Relaxed point defects in TiV2C2 (R-3m)

Each is one defect in a periodic cell, named by the atoms that it adds and removes. Nearby atoms may have rearranged, and its site needn't be the most stable one. Unless it was free, the lattice is the bulk crystal's, which may come from another functional.

One C vacancy (C31Ti16V32), relaxed in r2SCAN:
79
Lattice="5.9148 -3.4149 -6.9767 0 6.8298 -6.9767 5.9148 3.4149 6.9767" pbc="T T T"
V 5.915 1.707 -11.584
V 4.436 4.269 -11.584
V 7.394 4.269 -11.584
V 5.915 3.415 -9.341
C 5.915 0.012 -8.295
C 4.439 2.563 -8.295
C 7.391 2.563 -8.295
C 2.968 5.116 -8.295
C 5.915 5.119 -8.295
C 8.861 5.116 -8.295
Ti 2.968 1.714 -6.971
Ti 5.915 1.671 -7.016
Ti 8.862 1.714 -6.971
Ti 4.405 4.287 -7.016
Ti 7.425 4.287 -7.016
Ti 5.915 6.818 -6.971
C 5.915 -1.706 -5.659
C 4.445 0.871 -5.651
C 7.385 0.871 -5.651
C 2.977 3.414 -5.651
C 8.853 3.414 -5.651
C 1.48 5.975 -5.659
C 4.447 5.96 -5.651
C 7.383 5.96 -5.651
C 10.35 5.975 -5.659
V 2.95 -0.005 -4.603
V 5.915 0.023 -4.62
V 8.88 -0.005 -4.603
V 1.47 2.557 -4.603
V 10.359 2.557 -4.603
V 2.977 5.111 -4.62
V 8.852 5.111 -4.62
V 4.435 7.693 -4.603
V 7.394 7.693 -4.603
V 4.377 2.527 -4.533
V 7.453 2.527 -4.533
V 5.915 5.191 -4.533
V 4.438 -0.844 -2.383
V 7.392 -0.844 -2.383
V 2.966 1.712 -2.392
V 5.915 1.716 -2.371
V 8.864 1.712 -2.392
V 1.488 4.265 -2.383
V 4.444 4.264 -2.371
V 7.386 4.264 -2.371
V 10.341 4.265 -2.383
V 2.965 6.823 -2.383
V 5.915 6.82 -2.392
V 8.865 6.823 -2.383
C 1.48 0.854 -1.325
C 4.437 0.855 -1.323
C 7.392 0.855 -1.323
C 10.35 0.854 -1.325
C 2.959 3.416 -1.323
C 5.915 3.415 -1.312
C 8.871 3.416 -1.323
C 4.436 5.975 -1.323
C 7.393 5.975 -1.323
C 5.915 8.536 -1.325
Ti 2.955 0.005 -0.004
Ti 8.875 0.005 -0.004
Ti 1.482 2.556 -0.004
Ti 4.435 2.561 0.002
Ti 7.395 2.561 0.002
Ti 10.348 2.556 -0.004
Ti 5.915 5.124 0.002
Ti 4.442 7.683 -0.004
Ti 7.388 7.683 -0.004
C 2.954 1.705 1.317
C 5.915 1.708 1.32
C 8.876 1.705 1.317
C 4.437 4.268 1.32
C 7.393 4.268 1.32
C 5.915 6.834 1.317
V 5.915 3.415 2.373
V 4.433 2.56 4.598
V 7.396 2.56 4.598
V 5.915 5.126 4.598
Ti 5.915 3.415 6.968
